Relaxed structures from a DFT study of CO on Te's site in free-standing monolayer 2H-MoTe2

They can include metastable forms and reference structures, such as a clean host or a free molecule. Learned potentials proposed many of the starting structures, and made any amorphous part.

A slab (CMo36OTe71, charge +1, net moment 1 μB), relaxed in rev-vdW-DF2:
109
Lattice="21.2289 0 0 -10.6145 18.3848 0 0 0 20" pbc="T T F"
Te -0.009 2.049 7.992
Te 3.555 2.04 8.132
Te -8.834 17.35 8.131
Te 7.084 2.05 8.215
Te 10.619 2.047 8.238
Te 14.159 2.045 8.247
Te 1.764 5.104 8.191
Te 5.308 5.112 8.212
Te 8.848 5.114 8.236
Te 12.385 5.113 8.25
Te 15.921 5.107 8.229
Te -3.537 8.165 8.248
Te 0.002 8.172 8.222
Te 3.539 8.164 8.238
Te 7.075 8.174 8.243
Te 10.611 8.173 8.239
Te 14.149 8.168 8.25
Te -5.309 11.229 8.238
Te -1.765 11.229 8.242
Te 1.776 11.23 8.242
Te 5.311 11.233 8.243
Te 8.843 11.235 8.243
Te 12.379 11.23 8.236
Te -7.078 14.289 8.215
Te -3.531 14.291 8.225
Te 0.007 14.296 8.234
Te 3.546 14.296 8.242
Te 7.083 14.302 8.238
Te 10.611 14.297 8.211
Te -5.294 17.356 8.197
Te -1.758 17.362 8.225
Te 1.777 17.364 8.242
Te 5.308 17.362 8.222
Te 8.845 17.37 8.191
Te 17.724 2.067 8.274
Te -1.773 5.067 8.273
Mo 0.054 0.107 9.91
Mo 1.703 2.965 9.91
Mo 3.504 0.02 9.959
Mo 7.072 0.004 10.02
Mo 10.616 0.004 10.045
Mo 5.273 3.057 10.003
Mo 8.84 3.069 10.042
Mo 0.009 6.12 10.028
Mo 3.523 6.093 10.025
Mo 7.067 6.121 10.043
Mo 1.765 9.177 10.046
Mo -3.54 12.254 10.045
Mo 0.005 12.256 10.049
Mo 10.617 12.269 10.042
Mo 14.146 12.26 10.041
Mo -5.312 15.322 10.02
Mo -1.768 15.32 10.039
Mo 1.773 15.317 10.049
Mo 5.319 15.333 10.046
Mo -8.856 15.354 10.003
Mo 8.869 15.351 10.025
Mo 7.089 18.381 10.027
Mo -1.612 2.974 10.069
Mo 12.385 3.067 10.055
Mo 15.922 3.089 10.061
Mo 10.612 6.136 10.055
Mo 14.166 6.121 10.061
Mo 17.67 6.116 10.061
Mo -1.757 9.178 10.051
Mo 5.304 9.188 10.054
Mo 8.848 9.191 10.055
Mo 12.376 9.191 10.055
Mo 15.92 9.19 10.055
Mo 3.546 12.253 10.053
Mo 7.079 12.262 10.054
Mo 3.557 18.383 10.051
C 0.147 1.955 11.013
Te 3.454 2.036 11.788
Te 7.043 2.043 11.831
Te 17.71 2.03 11.818
Te 1.733 4.984 11.795
Te -1.748 5.097 11.818
Te 5.288 5.081 11.84
Te 3.529 8.132 11.849
Te -7.093 14.329 11.83
Te -3.548 14.309 11.845
Te 7.106 14.327 11.848
Te 10.628 14.33 11.839
Te -8.882 17.44 11.788
Te -5.349 17.388 11.802
Te -1.783 17.368 11.845
Te 8.934 17.457 11.794
Te 10.604 2.044 11.858
Te 14.151 2.038 11.864
Te 8.835 5.105 11.859
Te 12.38 5.109 11.866
Te 15.923 5.106 11.895
Te 0.01 8.147 11.862
Te -3.535 8.176 11.864
Te 7.071 8.163 11.861
Te 10.61 8.174 11.873
Te 14.149 8.174 11.866
Te -5.313 11.244 11.858
Te -1.767 11.233 11.856
Te 1.773 11.225 11.858
Te 5.312 11.233 11.866
Te 8.851 11.244 11.861
Te 12.38 11.246 11.859
Te -0.003 14.301 11.858
Te 3.549 14.302 11.858
Te 1.773 17.363 11.856
Te 5.333 17.367 11.862
O -0.511 2.338 12.008

A slab (CMo81OTe161, charge +1, net moment 1 μB), relaxed in r2SCAN+rVV10:
244
Lattice="31.8562 0 0 -15.9281 27.5883 0 0 0 20" pbc="T T F"
Te -0.015 2.052 8.004
Te 3.557 2.043 8.139
Te -14.149 26.552 8.139
Te 7.088 2.053 8.231
Te 1.762 5.109 8.21
Te 5.311 5.118 8.233
Te -12.392 23.489 8.231
Te -8.843 23.492 8.244
Te 15.921 23.495 8.232
Te -10.607 26.56 8.208
Te -7.068 26.566 8.245
Te 14.155 26.573 8.21
Te 10.625 2.049 8.269
Te 14.163 2.048 8.29
Te 17.7 2.047 8.3
Te 21.238 2.048 8.296
Te 24.778 2.046 8.286
Te 28.344 2.069 8.297
Te -1.778 5.073 8.297
Te 8.855 5.119 8.266
Te 12.392 5.115 8.291
Te 15.929 5.114 8.302
Te 19.466 5.114 8.304
Te 23.006 5.115 8.299
Te 26.543 5.111 8.264
Te -3.541 8.173 8.286
Te -0.001 8.18 8.254
Te 3.539 8.171 8.27
Te 7.081 8.181 8.282
Te 10.621 8.181 8.295
Te 14.158 8.179 8.306
Te 17.695 8.178 8.309
Te 21.232 8.177 8.303
Te 24.771 8.172 8.299
Te -5.313 11.237 8.296
Te -1.77 11.237 8.294
Te 1.774 11.238 8.29
Te 5.312 11.238 8.296
Te 8.851 11.242 8.305
Te 12.388 11.242 8.31
Te 15.925 11.241 8.311
Te 19.463 11.24 8.309
Te 23.002 11.239 8.304
Te -7.081 14.301 8.3
Te -3.538 14.3 8.299
Te 0.004 14.302 8.299
Te 3.544 14.303 8.305
Te 7.082 14.303 8.311
Te 10.619 14.305 8.311
Te 14.156 14.304 8.31
Te 17.694 14.303 8.306
Te 21.234 14.302 8.302
Te -8.85 17.364 8.29
Te -5.308 17.365 8.294
Te -1.765 17.365 8.301
Te 1.776 17.367 8.307
Te 5.314 17.368 8.31
Te 8.852 17.369 8.311
Te 12.387 17.368 8.305
Te 15.924 17.365 8.295
Te 19.464 17.364 8.291
Te -10.62 20.428 8.269
Te -7.076 20.428 8.276
Te -3.534 20.43 8.29
Te 0.007 20.432 8.301
Te 3.546 20.433 8.307
Te 7.084 20.433 8.306
Te 10.622 20.435 8.296
Te 14.154 20.431 8.282
Te 17.692 20.426 8.266
Te -5.302 23.497 8.271
Te -1.762 23.499 8.29
Te 1.777 23.5 8.301
Te 5.314 23.5 8.3
Te 8.852 23.498 8.29
Te 12.392 23.504 8.27
Te -3.531 26.567 8.277
Te 0.006 26.568 8.294
Te 3.544 26.568 8.3
Te 7.081 26.568 8.294
Te 10.613 26.564 8.254
Mo 0.059 0.109 9.903
Mo 1.704 2.96 9.903
Mo 3.5 0.023 9.95
Mo 7.07 0.007 10.018
Mo 28.328 -0.001 10.035
Mo 5.271 3.057 10.001
Mo 8.836 3.069 10.05
Mo 0.006 6.122 10.035
Mo 3.524 6.091 10.031
Mo 19.458 21.467 10.049
Mo -10.629 24.528 10.018
Mo -7.088 24.528 10.046
Mo -14.171 24.56 10
Mo 14.186 24.557 10.031
Mo 10.611 0.001 10.057
Mo 14.156 0.003 10.082
Mo 17.701 0.003 10.093
Mo 21.246 0.007 10.091
Mo 24.801 0 10.075
Mo -1.611 2.974 10.072
Mo 12.383 3.067 10.078
Mo 15.927 3.068 10.093
Mo 19.473 3.068 10.095
Mo 23.015 3.067 10.087
Mo 26.548 3.089 10.077
Mo 7.067 6.118 10.056
Mo 10.611 6.13 10.08
Mo 14.155 6.132 10.095
Mo 17.697 6.132 10.101
Mo 21.239 6.134 10.098
Mo 24.796 6.12 10.089
Mo 28.297 6.118 10.076
Mo -5.307 9.189 10.087
Mo -1.758 9.176 10.075
Mo 1.763 9.174 10.067
Mo 5.301 9.18 10.078
Mo 8.845 9.19 10.09
Mo 12.385 9.194 10.1
Mo 15.926 9.198 10.105
Mo 19.468 9.196 10.104
Mo 23.005 9.193 10.097
Mo 3.541 12.25 10.092
Mo -3.541 12.251 10.091
Mo 0.003 12.251 10.088
Mo 7.076 12.252 10.1
Mo 10.617 12.26 10.105
Mo 14.157 12.262 10.107
Mo 17.695 12.263 10.105
Mo 21.236 12.261 10.1
Mo 24.777 12.256 10.095
Mo -8.851 15.327 10.092
Mo -5.31 15.323 10.092
Mo -1.768 15.319 10.095
Mo 1.771 15.319 10.099
Mo 5.311 15.323 10.104
Mo 8.852 15.325 10.107
Mo 12.389 15.329 10.105
Mo 15.928 15.331 10.1
Mo 19.465 15.329 10.095
Mo -10.622 18.396 10.078
Mo -7.082 18.393 10.081
Mo -3.54 18.39 10.089
Mo 0.002 18.389 10.097
Mo 3.544 18.39 10.103
Mo 7.084 18.393 10.104
Mo 10.625 18.4 10.1
Mo 14.162 18.399 10.09
Mo 17.695 18.399 10.08
Mo -8.854 21.464 10.057
Mo -5.313 21.459 10.072
Mo -1.769 21.457 10.087
Mo 1.774 21.457 10.097
Mo 5.317 21.461 10.099
Mo 8.86 21.462 10.092
Mo 12.398 21.473 10.078
Mo 15.933 21.474 10.056
Mo -3.542 24.525 10.073
Mo 0.002 24.525 10.089
Mo 3.548 24.526 10.095
Mo 7.09 24.525 10.088
Mo 10.635 24.54 10.067
C 0.146 1.958 11.008
Te 3.452 2.033 11.768
Te 7.037 2.041 11.815
Te 28.342 2.03 11.81
Te 1.731 4.976 11.778
Te -1.745 5.094 11.81
Te 5.285 5.074 11.829
Te 3.525 8.12 11.85
Te -12.408 23.539 11.815
Te -8.869 23.521 11.835
Te 12.428 23.541 11.85
Te 15.947 23.54 11.829
Te -14.193 26.647 11.768
Te -10.667 26.594 11.781
Te -7.106 26.574 11.835
Te 14.255 26.666 11.778
Te 10.596 2.042 11.855
Te 14.148 2.043 11.879
Te 17.697 2.045 11.888
Te 21.245 2.047 11.887
Te 24.786 2.039 11.872
Te 8.83 5.098 11.859
Te 12.377 5.104 11.879
Te 15.923 5.108 11.891
Te 19.469 5.109 11.893
Te 23.015 5.109 11.884
Te 26.558 5.103 11.899
Te 0.011 8.14 11.864
Te -3.531 8.169 11.872
Te 7.067 8.151 11.868
Te 10.61 8.165 11.886
Te 14.153 8.171 11.895
Te 17.696 8.174 11.898
Te 21.238 8.174 11.897
Te 24.781 8.168 11.883
Te -5.308 11.232 11.887
Te -1.765 11.221 11.876
Te 1.771 11.213 11.875
Te 5.304 11.216 11.885
Te 8.844 11.228 11.893
Te 12.385 11.236 11.899
Te 15.926 11.241 11.901
Te 19.467 11.242 11.898
Te 23.008 11.239 11.892
Te -7.081 14.305 11.887
Te -3.54 14.297 11.886
Te 0 14.293 11.889
Te 3.539 14.292 11.892
Te 7.079 14.297 11.897
Te 10.62 14.304 11.902
Te 14.16 14.31 11.899
Te 17.698 14.311 11.895
Te 21.236 14.31 11.891
Te -8.854 17.38 11.878
Te -5.314 17.373 11.882
Te -1.772 17.367 11.887
Te 1.77 17.366 11.893
Te 5.313 17.369 11.899
Te 8.856 17.375 11.897
Te 12.396 17.38 11.893
Te 15.932 17.383 11.886
Te 19.466 17.383 11.879
Te -7.09 20.448 11.864
Te -3.548 20.44 11.877
Te -0.002 20.437 11.888
Te 3.544 20.438 11.893
Te 7.09 20.442 11.892
Te -10.628 20.456 11.854
Te 10.637 20.453 11.886
Te 14.173 20.458 11.868
Te 17.699 20.458 11.858
Te -5.326 23.511 11.856
Te -1.778 23.506 11.877
Te 1.771 23.505 11.887
Te 5.32 23.507 11.889
Te 8.873 23.514 11.875
Te -3.555 26.57 11.864
Te -0.005 26.57 11.882
Te 3.546 26.571 11.887
Te 7.098 26.572 11.876
Te 10.654 26.574 11.864
O -0.503 2.334 11.996

A slab (CMo36OTe71), relaxed in rev-vdW-DF2:
109
Lattice="21.2289 0 0 -10.6145 18.3848 0 0 0 20" pbc="T T F"
Te -0.015 2.051 8.006
Te 3.558 2.034 8.17
Te 7.084 2.042 8.245
Te 1.759 5.116 8.201
Te 5.305 5.112 8.237
Te -0.001 8.18 8.247
Te -7.071 14.293 8.244
Te 10.608 14.299 8.237
Te -8.827 17.351 8.17
Te -5.285 17.351 8.215
Te 5.299 17.359 8.248
Te 8.832 17.367 8.201
Te 10.618 2.044 8.268
Te 14.154 2.041 8.271
Te 17.719 2.063 8.295
Te -1.772 5.072 8.295
Te 8.845 5.109 8.267
Te 12.385 5.109 8.279
Te 15.925 5.105 8.261
Te -3.536 8.171 8.271
Te 3.537 8.169 8.266
Te 7.074 8.174 8.271
Te 10.612 8.173 8.272
Te 14.152 8.168 8.278
Te -5.307 11.232 8.267
Te -1.765 11.232 8.274
Te 1.775 11.234 8.271
Te 5.31 11.234 8.274
Te 8.841 11.236 8.271
Te 12.381 11.234 8.266
Te -3.528 14.291 8.258
Te 0.008 14.295 8.267
Te 3.542 14.295 8.271
Te 7.078 14.302 8.267
Te -1.757 17.359 8.258
Te 1.774 17.361 8.274
Mo 0.021 0.105 9.923
Mo 1.688 2.993 9.924
Mo 3.541 -0.001 9.99
Mo 5.285 3.062 10.026
Mo 0.012 6.13 10.046
Mo 3.519 6.094 10.046
Mo -8.854 15.34 10.026
Mo -5.306 15.327 10.05
Mo 8.866 15.355 10.046
Mo -3.543 18.38 10.05
Mo 7.081 18.373 10.046
Mo 10.616 0.002 10.076
Mo -1.615 2.976 10.083
Mo 8.84 3.063 10.07
Mo 12.385 3.062 10.083
Mo 15.914 3.076 10.082
Mo 7.065 6.123 10.069
Mo 10.61 6.131 10.083
Mo 14.165 6.121 10.087
Mo 17.677 6.129 10.082
Mo -5.305 9.192 10.082
Mo -1.76 9.181 10.078
Mo 1.761 9.183 10.073
Mo 5.303 9.187 10.081
Mo 8.844 9.193 10.083
Mo 12.379 9.194 10.083
Mo -7.078 12.262 10.07
Mo -3.539 12.254 10.076
Mo 0.006 12.256 10.08
Mo 3.543 12.254 10.083
Mo 7.078 12.263 10.081
Mo 10.613 12.27 10.069
Mo -1.764 15.318 10.072
Mo 1.773 15.316 10.081
Mo 5.311 15.332 10.073
Mo 3.552 18.383 10.079
C 0.168 1.945 10.996
Te 3.446 2.037 11.792
Te 17.719 2.03 11.831
Te 1.727 4.986 11.819
Te -1.744 5.09 11.831
Te -8.887 17.445 11.791
Te -5.337 17.381 11.844
Te 8.929 17.461 11.819
Te 7.039 2.04 11.857
Te 10.604 2.043 11.887
Te 14.152 2.036 11.893
Te 5.282 5.081 11.861
Te 8.831 5.102 11.883
Te 12.382 5.106 11.891
Te 15.93 5.102 11.909
Te 0.008 8.147 11.886
Te 3.524 8.129 11.871
Te -3.532 8.175 11.892
Te 7.069 8.161 11.887
Te 10.611 8.173 11.895
Te 14.152 8.173 11.891
Te -5.313 11.244 11.886
Te -1.767 11.232 11.885
Te 1.773 11.225 11.888
Te 5.312 11.232 11.892
Te 8.85 11.246 11.887
Te 12.381 11.25 11.883
Te -7.093 14.333 11.856
Te -3.548 14.309 11.874
Te 0 14.299 11.889
Te 3.549 14.301 11.888
Te 7.106 14.333 11.871
Te 10.624 14.334 11.861
Te -1.782 17.367 11.875
Te 1.773 17.363 11.885
Te 5.332 17.369 11.886
O -0.514 2.341 11.994

A slab (CMo81OTe161), relaxed in r2SCAN+rVV10:
244
Lattice="31.8562 0 0 -15.9281 27.5883 0 0 0 20" pbc="T T F"
Te -0.02 2.055 8.022
Te 3.559 2.033 8.185
Te 1.756 5.119 8.221
Te -14.139 26.555 8.185
Te -10.594 26.552 8.232
Te 14.142 26.573 8.221
Te 7.087 2.043 8.265
Te 10.624 2.044 8.3
Te 14.161 2.044 8.321
Te 17.699 2.045 8.328
Te 21.237 2.045 8.323
Te 24.775 2.042 8.307
Te 28.343 2.065 8.319
Te -1.775 5.076 8.319
Te 5.305 5.114 8.261
Te 8.849 5.111 8.298
Te 12.388 5.111 8.319
Te 15.927 5.111 8.329
Te 19.466 5.111 8.329
Te 23.008 5.112 8.324
Te 26.548 5.108 8.293
Te -3.539 8.177 8.307
Te -0.003 8.187 8.279
Te 3.535 8.172 8.296
Te 7.076 8.178 8.306
Te 10.616 8.177 8.321
Te 14.156 8.177 8.331
Te 17.695 8.177 8.334
Te 21.234 8.176 8.329
Te 24.775 8.172 8.324
Te -5.311 11.239 8.323
Te -1.769 11.242 8.32
Te 1.772 11.243 8.313
Te 5.309 11.238 8.322
Te 8.847 11.241 8.329
Te 12.386 11.242 8.333
Te 15.925 11.242 8.335
Te 19.464 11.241 8.334
Te 23.004 11.24 8.329
Te -7.079 14.303 8.328
Te -3.538 14.303 8.327
Te 0.004 14.305 8.326
Te 3.543 14.305 8.33
Te 7.08 14.304 8.334
Te 10.617 14.306 8.335
Te 14.155 14.306 8.333
Te 17.695 14.306 8.331
Te 21.235 14.305 8.329
Te -8.848 17.367 8.321
Te -5.306 17.366 8.324
Te -1.765 17.367 8.329
Te 1.774 17.369 8.333
Te 5.312 17.369 8.334
Te 8.85 17.37 8.334
Te 12.387 17.371 8.329
Te 15.925 17.371 8.321
Te 19.466 17.369 8.319
Te -10.617 20.431 8.3
Te -7.072 20.429 8.311
Te -3.532 20.43 8.322
Te 0.006 20.432 8.329
Te 3.543 20.433 8.333
Te 7.081 20.433 8.33
Te 10.619 20.438 8.319
Te 14.154 20.437 8.306
Te 17.696 20.435 8.298
Te -12.383 23.494 8.265
Te -8.837 23.491 8.283
Te -5.298 23.494 8.305
Te -1.761 23.497 8.322
Te 1.775 23.499 8.329
Te 5.31 23.499 8.326
Te 8.847 23.498 8.313
Te 12.388 23.506 8.297
Te 15.921 23.502 8.261
Te -7.064 26.561 8.283
Te -3.53 26.564 8.311
Te 0.006 26.565 8.324
Te 3.542 26.566 8.327
Te 7.078 26.565 8.32
Te 10.606 26.563 8.279
Mo 0.023 0.108 9.923
Mo 1.687 2.99 9.923
Mo 3.544 -0.002 9.99
Mo 5.284 3.06 10.03
Mo -14.166 24.547 10.029
Mo 10.616 -0.001 10.092
Mo 14.159 -0.001 10.113
Mo 17.701 0 10.121
Mo 21.242 0.003 10.117
Mo 24.793 0 10.1
Mo -1.615 2.977 10.089
Mo 8.837 3.061 10.082
Mo 12.382 3.064 10.108
Mo 15.927 3.066 10.12
Mo 19.471 3.067 10.121
Mo 23.015 3.064 10.112
Mo 26.542 3.078 10.097
Mo 0.01 6.13 10.055
Mo 3.515 6.092 10.054
Mo 7.062 6.121 10.082
Mo 10.609 6.128 10.107
Mo 14.154 6.13 10.121
Mo 17.697 6.131 10.125
Mo 21.24 6.132 10.121
Mo 24.794 6.121 10.111
Mo 28.304 6.128 10.097
Mo -5.304 9.19 10.111
Mo -1.761 9.182 10.1
Mo 1.76 9.184 10.091
Mo 5.3 9.182 10.102
Mo 8.84 9.189 10.114
Mo 12.382 9.195 10.123
Mo 15.925 9.197 10.128
Mo 19.468 9.196 10.127
Mo 23.008 9.193 10.121
Mo -7.078 12.258 10.121
Mo -3.54 12.255 10.117
Mo 0.004 12.256 10.113
Mo 3.54 12.252 10.117
Mo 7.074 12.255 10.123
Mo 10.615 12.261 10.127
Mo 14.155 12.263 10.129
Mo 17.695 12.264 10.128
Mo 21.237 12.262 10.125
Mo -8.85 15.328 10.12
Mo -5.308 15.324 10.121
Mo -1.767 15.322 10.122
Mo 1.771 15.322 10.124
Mo 5.31 15.324 10.128
Mo 8.849 15.327 10.129
Mo 12.387 15.331 10.127
Mo 15.926 15.333 10.123
Mo 19.466 15.331 10.121
Mo -10.62 18.398 10.108
Mo -7.078 18.392 10.113
Mo -3.538 18.39 10.12
Mo 0.003 18.39 10.125
Mo 3.543 18.39 10.128
Mo 7.082 18.393 10.128
Mo 10.622 18.4 10.123
Mo 14.16 18.403 10.113
Mo 17.696 18.402 10.107
Mo -12.39 21.47 10.081
Mo -8.85 21.46 10.092
Mo -5.308 21.457 10.107
Mo -1.767 21.456 10.119
Mo 1.773 21.456 10.125
Mo 5.314 21.459 10.124
Mo 8.854 21.463 10.115
Mo 12.396 21.473 10.102
Mo 15.928 21.477 10.082
Mo -10.619 24.532 10.054
Mo -7.078 24.522 10.084
Mo -3.538 24.522 10.107
Mo 0.003 24.523 10.12
Mo 3.545 24.523 10.122
Mo 7.085 24.522 10.114
Mo 10.624 24.538 10.091
Mo 14.18 24.564 10.054
Mo -8.857 27.584 10.054
Mo 12.395 27.58 10.055
C 0.171 1.944 10.992
Te 3.445 2.034 11.778
Te 7.035 2.038 11.848
Te 28.351 2.031 11.826
Te 1.724 4.979 11.809
Te -1.741 5.086 11.826
Te -12.406 23.542 11.848
Te -10.652 26.585 11.832
Te -14.197 26.653 11.777
Te 14.248 26.671 11.809
Te 10.597 2.04 11.888
Te 14.149 2.043 11.907
Te 17.698 2.044 11.914
Te 21.246 2.045 11.911
Te 24.788 2.037 11.899
Te 5.277 5.074 11.853
Te 8.824 5.096 11.884
Te 12.374 5.104 11.905
Te 15.923 5.108 11.916
Te 19.47 5.109 11.917
Te 23.018 5.106 11.906
Te 26.564 5.099 11.912
Te 0.008 8.142 11.886
Te 3.52 8.12 11.871
Te -3.528 8.168 11.899
Te 7.062 8.15 11.894
Te 10.606 8.164 11.909
Te 14.151 8.171 11.918
Te 17.696 8.174 11.92
Te 21.24 8.173 11.919
Te 24.785 8.166 11.906
Te -5.306 11.231 11.911
Te -1.764 11.224 11.901
Te 1.77 11.217 11.901
Te 5.303 11.216 11.909
Te 8.842 11.228 11.915
Te 12.383 11.237 11.92
Te 15.925 11.241 11.923
Te 19.467 11.242 11.92
Te 23.009 11.238 11.917
Te -7.08 14.305 11.914
Te -3.538 14.299 11.914
Te 0.002 14.295 11.915
Te 3.539 14.294 11.916
Te 7.078 14.297 11.92
Te 10.619 14.305 11.922
Te 14.158 14.311 11.92
Te 17.697 14.313 11.918
Te 21.236 14.31 11.916
Te -8.853 17.379 11.907
Te -5.312 17.372 11.912
Te -1.77 17.367 11.916
Te 1.771 17.366 11.92
Te 5.313 17.368 11.922
Te 8.855 17.375 11.92
Te 12.395 17.383 11.915
Te 15.931 17.386 11.909
Te 19.465 17.385 11.905
Te -7.086 20.445 11.897
Te -3.543 20.438 11.909
Te 0 20.436 11.917
Te 3.544 20.437 11.92
Te 7.089 20.442 11.916
Te -10.627 20.456 11.888
Te 10.634 20.455 11.906
Te 14.171 20.463 11.894
Te 17.697 20.464 11.883
Te -8.865 23.517 11.87
Te -5.32 23.507 11.893
Te -1.774 23.503 11.909
Te 1.773 23.503 11.916
Te 5.319 23.505 11.915
Te 8.869 23.512 11.901
Te 12.426 23.546 11.871
Te 15.942 23.547 11.853
Te -7.101 26.572 11.87
Te -3.551 26.568 11.897
Te -0.002 26.568 11.912
Te 3.546 26.569 11.914
Te 7.096 26.569 11.901
Te 10.651 26.576 11.886
O -0.509 2.338 11.978

A slab (CMo36OTe71, charge -1, net moment 1 μB), relaxed in rev-vdW-DF2:
109
Lattice="21.2289 0 0 -10.6145 18.3848 0 0 0 20" pbc="T T F"
Te 0.028 2.027 7.982
Te 3.589 2.02 8.163
Te 7.098 2.033 8.25
Te 1.747 5.109 8.211
Te 5.3 5.107 8.25
Te -7.057 14.285 8.249
Te 10.61 14.305 8.25
Te -8.8 17.33 8.164
Te -5.261 17.337 8.216
Te 8.831 17.38 8.21
Te 10.618 2.038 8.282
Te 14.139 2.039 8.27
Te 8.84 5.107 8.282
Te 12.376 5.106 8.3
Te 15.902 5.117 8.27
Te -3.542 8.184 8.27
Te -0.011 8.158 8.273
Te 3.526 8.162 8.291
Te 7.066 8.175 8.291
Te 10.606 8.175 8.29
Te 14.149 8.177 8.299
Te -5.302 11.234 8.281
Te -1.759 11.222 8.3
Te 1.775 11.227 8.294
Te 5.306 11.235 8.297
Te 8.836 11.241 8.29
Te 12.38 11.239 8.282
Te -3.513 14.283 8.269
Te 0.018 14.289 8.286
Te 3.548 14.298 8.294
Te 7.078 14.314 8.292
Te -1.742 17.349 8.269
Te 1.785 17.361 8.3
Te 5.312 17.379 8.273
Te 17.735 2.109 8.367
Te -1.805 5.035 8.366
Mo 0.062 0.088 9.913
Mo 1.724 2.963 9.914
Mo 5.302 3.048 10.031
Mo -8.834 15.332 10.03
Mo -7.048 18.369 9.986
Mo 10.616 -0.002 10.092
Mo 14.172 0.015 10.101
Mo -1.486 2.901 10.126
Mo 12.379 3.048 10.099
Mo 8.84 3.056 10.082
Mo 15.834 3.106 10.1
Mo 0.01 6.118 10.072
Mo 3.512 6.079 10.059
Mo 7.059 6.118 10.082
Mo 10.599 6.132 10.098
Mo 14.149 6.131 10.102
Mo 17.61 6.183 10.1
Mo -5.297 9.204 10.099
Mo -1.772 9.168 10.1
Mo 1.75 9.178 10.095
Mo 5.296 9.186 10.101
Mo 8.839 9.196 10.1
Mo 12.373 9.202 10.098
Mo -7.073 12.265 10.082
Mo -3.536 12.255 10.092
Mo 0.011 12.253 10.102
Mo 3.542 12.254 10.106
Mo 7.076 12.268 10.101
Mo 10.613 12.276 10.082
Mo -5.291 15.319 10.056
Mo -1.755 15.312 10.086
Mo 1.777 15.311 10.102
Mo 5.309 15.343 10.095
Mo 8.875 15.368 10.059
Mo -3.529 18.371 10.056
Mo 7.09 18.38 10.072
C 0.218 1.917 10.99
Te 3.465 2.019 11.791
Te 17.716 2.08 11.827
Te 1.72 4.949 11.823
Te -1.79 5.067 11.827
Te -8.862 17.438 11.789
Te -5.323 17.372 11.847
Te 8.957 17.484 11.824
Te 7.045 2.03 11.866
Te 10.599 2.039 11.902
Te 14.136 2.038 11.932
Te 5.277 5.067 11.868
Te 8.824 5.097 11.895
Te 12.371 5.105 11.901
Te 15.904 5.117 11.934
Te -0.003 8.128 11.907
Te 3.515 8.115 11.885
Te -3.543 8.187 11.932
Te 7.064 8.158 11.901
Te 10.607 8.175 11.909
Te 14.148 8.182 11.902
Te -1.766 11.225 11.899
Te 1.773 11.218 11.91
Te 5.311 11.232 11.912
Te -5.312 11.25 11.902
Te 8.85 11.252 11.902
Te 12.381 11.258 11.894
Te -7.081 14.333 11.866
Te -3.54 14.306 11.888
Te 0.004 14.296 11.909
Te 3.554 14.304 11.91
Te 7.113 14.347 11.884
Te 10.634 14.345 11.868
Te -1.777 17.361 11.889
Te 1.779 17.365 11.899
Te 5.343 17.387 11.907
O -0.452 2.304 12.018
